Relaxed structures from a DFT study of the gas-phase reaction MoOF4 + SiH(NH2)3 → MoH(O)F3 + SiF(NH2)3; second reactant: a molecular model of a hydride on nitride, surface modeled: silicon nitride

They can include metastable forms and fragments. Learned potentials proposed many of the starting structures.

The products' complex (4 F, 7 H, 1 Mo, 3 N, 1 O and 1 Si atoms, singlet), relaxed in ωB97X-D3(BJ):
17
pbc="F F F"
Mo 1.2 0.354 2.048
F -0.133 1.639 1.823
F 2.133 -1.199 1.707
F 2.479 1.49 1.265
F -0.601 -2.027 -0.395
O 1.27 0.361 3.695
N 0.855 0.141 -0.362
H 1.648 -0.436 -0.629
H 1.039 1.079 -0.707
Si -0.673 -0.522 -0.938
H -0.14 -0.66 1.861
N -0.886 -0.706 -2.608
H -1.133 0.054 -3.219
H -0.658 -1.556 -3.095
N -1.854 0.514 -0.336
H -1.733 1.016 0.53
H -2.812 0.458 -0.64

The reactants' complex (4 F, 7 H, 1 Mo, 3 N, 1 O and 1 Si atoms, singlet), relaxed in ωB97X-D3(BJ):
17
pbc="F F F"
Mo 0.853 -1.111 1.905
F 2.477 -0.288 1.576
F -0.875 -1.729 1.599
F 1.49 -2.638 1.073
F 0.105 0.571 2.139
O 1.053 -1.553 3.474
N -0.366 1.369 -2.464
H 0.25 2.05 -2.876
H -0.933 0.885 -3.14
Si -0.299 0.955 -0.813
H 0.492 2.031 -0.176
N 0.597 -0.535 -0.416
H 0.16 -1.352 -0.837
H 1.554 -0.501 -0.759
N -1.878 0.577 -0.305
H -2.037 0.078 0.557
H -2.643 1.19 -0.538
